Relaxed structures: Pm-3m ScRh3(100) on F-43m CdSe(100)

5 cells of ScRh3(100) on 4 of CdSe(100), with [02-1] along [01-1]; the film is strained by −0.7% and −0.7% in the plane and +0.9% along its normal. The learned potential PET-MAD placed the film on the substrate, for up to three pairs of terminations. DFT then relaxed up to 6 Å on each side of the interface, with the rest of the substrate held and the rest of the film rigid, and the same atoms of each slab alone.

The interface (32 Cd, 45 Rh, 15 Sc and 32 Se atoms), relaxed in r2SCAN+rVV10:
124
Lattice="0 8.6421 0 -8.6421 0 0 0 0 50.4" pbc="T T F"
Se -6.499 4.314 7.663
Se -2.178 8.635 7.663
Cd -2.158 1.644 9.536
Cd -6.486 2.676 9.547
Cd -6.479 5.965 9.536
Cd -2.165 6.997 9.547
Se -4.322 2.162 10.993
Se -0.007 2.163 11
Se -4.329 6.485 11
Se -0.001 6.483 10.993
Cd -8.619 0.001 12.54
Cd -4.342 0.005 12.543
Cd -4.298 4.322 12.54
Cd -0.021 4.327 12.543
Se -6.482 0 14.061
Se -2.16 0 14.061
Se -6.482 4.321 14.061
Se -2.16 4.321 14.061
Cd -6.482 2.16 15.589
Cd -2.16 2.16 15.589
Cd -6.482 6.482 15.589
Cd -2.16 6.482 15.589
Se -4.321 2.16 17.116
Se 0 2.16 17.116
Se -4.321 6.482 17.116
Se 0 6.482 17.116
Cd -4.321 0 18.644
Cd 0 0 18.644
Cd -4.321 4.321 18.644
Cd 0 4.321 18.644
Se -6.482 0 20.172
Se -2.16 0 20.172
Se -6.482 4.321 20.172
Se -2.16 4.321 20.172
Cd -6.482 2.16 21.7
Cd -2.16 2.16 21.7
Cd -6.482 6.482 21.7
Cd -2.16 6.482 21.7
Se -4.321 2.16 23.227
Se 0 2.16 23.227
Se -4.321 6.482 23.227
Se 0 6.482 23.227
Cd -4.321 0 24.755
Cd 0 0 24.755
Cd -4.321 4.321 24.755
Cd 0 4.321 24.755
Se -6.482 0 26.283
Se -2.16 0 26.283
Se -6.482 4.321 26.283
Se -2.16 4.321 26.283
Cd -6.402 2.131 27.822
Cd -2.323 2.204 27.81
Cd -1.989 6.442 27.785
Cd -6.556 6.51 27.783
Se -4.259 6.734 29.134
Se -0.063 1.939 29.187
Se -8.574 6.185 29.428
Se -4.367 2.453 29.465
Cd -3.648 0.13 30.729
Cd -0.68 8.445 30.69
Cd -7.976 3.778 30.906
Cd -4.983 4.941 30.874
Se -6.483 0.132 31.705
Se -2.143 4.461 31.856
Rh -3.104 6.359 32.91
Rh -2.132 0.15 33.04
Rh -7.279 1.987 33.048
Rh -1.192 2.577 32.953
Rh -3.981 3.462 33.001
Rh -0.275 5.456 32.967
Rh -5.643 6.91 33.007
Rh -4.657 0.97 33.105
Rh -6.461 4.444 33.098
Rh -8.273 7.949 33.127
Sc -2.134 4.466 34.816
Rh -6.457 0.134 34.993
Rh -2.967 1.853 35.005
Rh -8.204 3.629 35.003
Rh -4.719 5.287 34.995
Rh -1.312 7.066 34.996
Sc -3.914 7.903 35.029
Sc -0.36 1.016 35.053
Sc -5.621 2.708 35.064
Sc -7.298 6.202 35.057
Rh -2.142 0.135 36.945
Rh -4.722 1 36.943
Rh -1.271 2.758 36.931
Rh -3.831 3.586 36.925
Rh -6.457 4.46 36.944
Rh -0.446 5.33 36.925
Rh -3.008 6.16 36.928
Rh -5.593 7.046 36.948
Rh -8.199 7.91 36.94
Rh -7.324 1.872 36.952
Rh -6.46 0.136 38.897
Sc -0.411 1.002 38.88
Rh -3.003 1.865 38.897
Sc -5.596 2.731 38.88
Rh -8.189 3.593 38.897
Sc -2.14 4.459 38.88
Rh -4.732 5.321 38.897
Sc -7.325 6.188 38.88
Rh -1.275 7.05 38.897
Sc -3.868 7.916 38.88
Rh -2.137 0.135 40.839
Rh -4.73 1 40.839
Rh -7.322 1.864 40.839
Rh -1.273 2.729 40.839
Rh -3.865 3.592 40.839
Rh -6.458 4.457 40.839
Rh -0.408 5.32 40.839
Rh -3.001 6.186 40.839
Rh -5.594 7.049 40.839
Rh -8.187 7.914 40.839
Rh -6.455 0.136 42.742
Rh -2.998 1.864 42.742
Rh -8.183 3.593 42.742
Rh -4.727 5.321 42.742
Rh -1.27 7.05 42.742
Sc -0.406 1 42.767
Sc -5.591 2.728 42.767
Sc -2.134 4.457 42.767
Sc -7.319 6.185 42.767
Sc -3.863 7.913 42.767

The strained slab of Pm-3m ScRh3(100) alone (45 Rh and 15 Sc atoms), relaxed in r2SCAN+rVV10:
60
Lattice="0 8.6421 0 -8.6421 0 0 0 0 23.04" pbc="T T F"
Rh -2.138 0.146 6.69
Rh -4.731 1.01 6.69
Rh -7.324 1.874 6.69
Rh -1.274 2.738 6.69
Rh -3.867 3.602 6.69
Rh -6.46 4.467 6.69
Rh -0.41 5.331 6.69
Rh -3.003 6.195 6.69
Rh -5.595 7.059 6.69
Rh -8.188 7.923 6.69
Rh -6.459 0.146 8.604
Sc -0.41 1.01 8.565
Rh -3.002 1.874 8.604
Sc -5.595 2.739 8.565
Rh -8.188 3.603 8.604
Sc -2.138 4.467 8.565
Rh -4.731 5.331 8.604
Sc -7.324 6.195 8.565
Rh -1.274 7.059 8.604
Sc -3.867 7.924 8.565
Rh -2.138 0.146 10.517
Rh -4.731 1.01 10.517
Rh -7.324 1.874 10.517
Rh -1.274 2.739 10.517
Rh -3.867 3.603 10.517
Rh -6.46 4.467 10.517
Rh -0.41 5.331 10.517
Rh -3.003 6.195 10.517
Rh -5.595 7.059 10.517
Rh -8.188 7.924 10.517
Rh -6.46 0.145 12.473
Sc -0.411 1.011 12.456
Rh -3.003 1.874 12.473
Sc -5.596 2.74 12.456
Rh -8.188 3.602 12.473
Sc -2.139 4.468 12.456
Rh -4.731 5.33 12.473
Sc -7.325 6.197 12.456
Rh -1.275 7.059 12.473
Sc -3.868 7.925 12.456
Rh -2.137 0.144 14.414
Rh -4.729 1.01 14.414
Rh -7.322 1.873 14.414
Rh -1.273 2.738 14.414
Rh -3.865 3.601 14.414
Rh -6.458 4.466 14.414
Rh -0.408 5.329 14.414
Rh -3.001 6.195 14.414
Rh -5.593 7.058 14.414
Rh -8.186 7.923 14.414
Rh -6.455 0.145 16.318
Sc -0.405 1.009 16.342
Rh -2.998 1.873 16.318
Sc -5.591 2.737 16.342
Rh -8.183 3.602 16.318
Sc -2.134 4.465 16.342
Rh -4.726 5.33 16.318
Sc -7.319 6.194 16.342
Rh -1.269 7.059 16.318
Sc -3.862 7.922 16.342

The interface (32 Cd, 45 Rh, 15 Sc and 32 Se atoms), relaxed in r2SCAN+rVV10:
124
Lattice="0 8.6421 0 -8.6421 0 0 0 0 46.08" pbc="T T F"
Cd -4.329 4.314 6.607
Cd -0.008 8.635 6.607
Se -2.452 -0.001 6.725
Se -6.773 4.32 6.725
Se -1.885 4.318 6.725
Se -6.205 8.639 6.725
Cd -6.486 2.158 8.282
Cd -2.165 2.159 8.285
Cd -6.486 6.48 8.285
Cd -2.165 6.479 8.282
Se -0.004 2.148 9.833
Se -4.327 2.174 9.833
Se -4.325 6.469 9.833
Se -0.006 6.495 9.833
Cd -4.321 0 11.349
Cd 0 0 11.349
Cd -4.321 4.321 11.349
Cd 0 4.321 11.349
Se -6.482 0 12.877
Se -2.16 0 12.877
Se -6.482 4.321 12.877
Se -2.16 4.321 12.877
Cd -6.482 2.16 14.405
Cd -2.16 2.16 14.405
Cd -6.482 6.482 14.405
Cd -2.16 6.482 14.405
Se -4.321 2.16 15.933
Se 0 2.16 15.933
Se -4.321 6.482 15.933
Se 0 6.482 15.933
Cd -4.321 0 17.46
Cd 0 0 17.46
Cd -4.321 4.321 17.46
Cd 0 4.321 17.46
Se -6.482 0 18.988
Se -2.16 0 18.988
Se -6.482 4.321 18.988
Se -2.16 4.321 18.988
Cd -6.482 2.16 20.516
Cd -2.16 2.16 20.516
Cd -6.482 6.482 20.516
Cd -2.16 6.482 20.516
Se -4.321 2.16 22.044
Se 0 2.16 22.044
Se -4.321 6.482 22.044
Se 0 6.482 22.044
Cd -4.321 0 23.571
Cd 0 0 23.571
Cd -4.321 4.321 23.571
Cd 0 4.321 23.571
Se -2.198 3.931 25.027
Se -2.163 0.073 25.147
Se -6.458 0.195 25.107
Se -6.536 4.195 25.126
Cd -1.445 6.348 26.018
Cd -5.776 6.485 26.099
Cd -3.444 0.432 27.636
Cd -6.26 1.223 27.582
Cd -2.888 3.288 27.568
Cd -8.454 4.721 27.625
Se -3.52 6.323 27.715
Se -0.462 1.952 28.229
Se -5.592 3.926 28.341
Se -7.392 7.289 28.334
Rh -4.623 2.104 29.615
Rh -7.327 2.957 29.69
Rh -3.818 4.801 29.719
Rh -8.177 0.38 29.821
Rh -1.277 3.834 29.784
Rh -6.493 5.589 29.818
Rh -0.512 6.416 29.787
Rh -5.568 8.179 29.76
Rh -2.11 1.212 29.866
Rh -3.038 7.386 29.875
Sc -6.4 1.261 31.659
Sc -2.979 2.986 31.709
Rh -5.544 3.826 31.699
Sc -8.169 4.706 31.691
Sc -4.725 6.441 31.724
Rh -3.831 0.414 31.79
Rh -0.378 2.118 31.754
Rh -2.121 5.576 31.754
Rh -7.313 7.314 31.754
Sc -1.23 8.164 31.756
Rh -8.161 0.407 33.68
Rh -2.115 1.265 33.691
Rh -4.719 2.129 33.678
Rh -7.296 2.988 33.653
Rh -1.26 3.859 33.674
Rh -3.846 4.709 33.688
Rh -6.438 5.557 33.675
Rh -0.388 6.442 33.68
Rh -2.989 7.31 33.69
Rh -5.594 8.173 33.678
Rh -3.85 0.395 35.638
Sc -6.443 1.261 35.621
Rh -0.393 2.124 35.638
Sc -2.986 2.99 35.621
Rh -5.578 3.852 35.638
Sc -8.171 4.718 35.621
Rh -2.122 5.58 35.638
Sc -4.715 6.447 35.621
Rh -7.307 7.309 35.638
Sc -1.258 8.175 35.621
Rh -8.169 0.394 37.579
Rh -2.119 1.26 37.579
Rh -4.712 2.123 37.579
Rh -7.305 2.988 37.579
Rh -1.255 3.851 37.579
Rh -3.848 4.716 37.579
Rh -6.44 5.579 37.579
Rh -0.391 6.445 37.579
Rh -2.983 7.308 37.579
Rh -5.576 8.173 37.579
Rh -3.845 0.395 39.482
Sc -6.438 1.259 39.507
Rh -0.388 2.123 39.482
Sc -2.981 2.987 39.507
Rh -5.573 3.852 39.482
Sc -8.166 4.715 39.507
Rh -2.116 5.58 39.482
Sc -4.709 6.444 39.507
Rh -7.302 7.309 39.482
Sc -1.252 8.172 39.507

The interface (32 Cd, 45 Rh, 15 Sc and 32 Se atoms), relaxed in r2SCAN+rVV10:
124
Lattice="0 8.6421 0 -8.6421 0 0 0 0 48" pbc="T T F"
Cd -4.329 4.314 7.447
Cd -0.008 8.635 7.447
Se -2.452 -0.001 7.565
Se -6.773 4.32 7.565
Se -1.885 4.318 7.565
Se -6.205 8.639 7.565
Cd -6.486 2.158 9.121
Cd -2.165 2.159 9.125
Cd -6.486 6.48 9.125
Cd -2.165 6.479 9.121
Se -0.004 2.148 10.672
Se -4.327 2.174 10.672
Se -4.325 6.469 10.672
Se -0.006 6.495 10.672
Cd -4.321 0 12.189
Cd 0 0 12.189
Cd -4.321 4.321 12.189
Cd 0 4.321 12.189
Se -6.482 0 13.717
Se -2.16 0 13.717
Se -6.482 4.321 13.717
Se -2.16 4.321 13.717
Cd -6.482 2.16 15.244
Cd -2.16 2.16 15.244
Cd -6.482 6.482 15.244
Cd -2.16 6.482 15.244
Se -4.321 2.16 16.772
Se 0 2.16 16.772
Se -4.321 6.482 16.772
Se 0 6.482 16.772
Cd -4.321 0 18.3
Cd 0 0 18.3
Cd -4.321 4.321 18.3
Cd 0 4.321 18.3
Se -6.482 0 19.828
Se -2.16 0 19.828
Se -6.482 4.321 19.828
Se -2.16 4.321 19.828
Cd -6.482 2.16 21.355
Cd -2.16 2.16 21.355
Cd -6.482 6.482 21.355
Cd -2.16 6.482 21.355
Se -4.321 2.16 22.883
Se 0 2.16 22.883
Se -4.321 6.482 22.883
Se 0 6.482 22.883
Cd -4.321 0 24.411
Cd 0 0 24.411
Cd -4.321 4.321 24.411
Cd 0 4.321 24.411
Se -6.505 3.934 25.838
Se -2.125 4.663 25.935
Se -6.486 0.124 25.963
Se -2.203 8.411 25.959
Cd -2.005 2.224 26.774
Cd -6.488 6.318 26.807
Cd -6.667 3.389 28.458
Se -4.023 2.611 28.558
Cd -3.17 8.447 28.585
Cd -6.512 0.44 28.682
Cd -2.096 5.1 28.659
Se -8.304 6.561 28.818
Se -4.833 6.048 29.034
Se -0.634 1.587 29.131
Rh -4.003 4.156 30.72
Rh -7.487 2.377 30.791
Rh -5.726 7.623 30.844
Rh -2.232 0.651 30.928
Sc -4.84 1.557 30.902
Sc -6.699 5.05 30.925
Rh -0.67 5.807 30.927
Sc -1.461 3.273 31.032
Sc -8.377 8.354 30.953
Sc -3.15 6.762 31.074
Rh -5.766 3.264 32.728
Rh -6.617 0.669 32.797
Rh -0.535 1.533 32.844
Rh -3.179 2.407 32.809
Rh -8.348 4.122 32.83
Rh -4.905 5.825 32.793
Rh -7.474 6.721 32.829
Rh -4.045 8.476 32.838
Rh -2.328 4.977 32.889
Rh -1.432 7.58 32.905
Rh -2.315 0.674 34.792
Sc -4.911 1.552 34.765
Rh -7.477 2.415 34.786
Sc -1.44 3.254 34.785
Rh -4.046 4.119 34.798
Sc -6.612 4.988 34.765
Rh -0.571 5.854 34.799
Sc -3.195 6.719 34.786
Rh -5.766 7.593 34.79
Sc -8.342 8.461 34.795
Rh -6.625 0.673 36.739
Rh -0.576 1.538 36.739
Rh -3.168 2.401 36.739
Rh -5.761 3.267 36.739
Rh -8.353 4.129 36.739
Rh -2.304 4.995 36.739
Rh -4.896 5.858 36.739
Rh -7.489 6.724 36.739
Rh -1.439 7.586 36.739
Rh -4.032 8.452 36.739
Rh -2.304 0.674 38.696
Sc -4.895 1.541 38.671
Rh -7.489 2.403 38.696
Sc -1.438 3.27 38.671
Rh -4.033 4.131 38.696
Sc -6.623 4.998 38.671
Rh -0.576 5.86 38.696
Sc -3.167 6.727 38.671
Rh -5.761 7.588 38.696
Sc -8.352 8.455 38.671
Rh -6.621 0.668 40.543
Rh -0.575 1.537 40.542
Rh -3.164 2.397 40.543
Rh -5.761 3.265 40.542
Rh -8.349 4.125 40.543
Rh -2.304 4.994 40.542
Rh -4.893 5.854 40.543
Rh -7.489 6.722 40.542
Rh -1.436 7.582 40.543
Rh -4.032 8.45 40.542

The strained slab of Pm-3m ScRh3(100) alone (45 Rh and 15 Sc atoms), relaxed in r2SCAN+rVV10:
60
Lattice="0 8.6421 0 -8.6421 0 0 0 0 23.04" pbc="T T F"
Sc -4.907 1.54 6.658
Sc -1.45 3.268 6.659
Sc -6.635 4.997 6.658
Sc -3.178 6.726 6.659
Sc -8.364 8.454 6.658
Rh -2.314 0.676 6.783
Rh -7.499 2.404 6.783
Rh -4.043 4.133 6.783
Rh -0.586 5.862 6.783
Rh -5.771 7.59 6.783
Rh -6.635 0.676 8.638
Rh -0.586 1.54 8.638
Rh -3.179 2.404 8.638
Rh -5.771 3.268 8.639
Rh -8.364 4.133 8.638
Rh -2.314 4.997 8.638
Rh -4.907 5.861 8.638
Rh -7.499 6.725 8.638
Rh -1.45 7.59 8.638
Rh -4.043 8.454 8.638
Rh -2.314 0.676 10.616
Sc -4.907 1.54 10.579
Rh -7.499 2.404 10.616
Sc -1.45 3.269 10.578
Rh -4.043 4.133 10.616
Sc -6.635 4.997 10.579
Rh -0.586 5.861 10.616
Sc -3.179 6.726 10.578
Rh -5.771 7.589 10.616
Sc -8.364 8.454 10.579
Rh -6.635 0.675 12.538
Rh -0.586 1.541 12.539
Rh -3.179 2.404 12.538
Rh -5.772 3.27 12.539
Rh -8.364 4.132 12.538
Rh -2.315 4.998 12.539
Rh -4.907 5.861 12.538
Rh -7.5 6.726 12.539
Rh -1.45 7.589 12.538
Rh -4.043 8.455 12.539
Rh -2.315 0.677 14.496
Sc -4.906 1.544 14.471
Rh -7.5 2.406 14.496
Sc -1.449 3.273 14.471
Rh -4.043 4.134 14.496
Sc -6.634 5.001 14.471
Rh -0.586 5.862 14.496
Sc -3.177 6.73 14.471
Rh -5.772 7.591 14.496
Sc -8.362 8.458 14.471
Rh -6.631 0.671 16.342
Rh -0.586 1.54 16.342
Rh -3.175 2.4 16.342
Rh -5.771 3.268 16.342
Rh -8.36 4.128 16.342
Rh -2.314 4.996 16.342
Rh -4.903 5.856 16.342
Rh -7.5 6.725 16.342
Rh -1.446 7.585 16.342
Rh -4.043 8.453 16.342
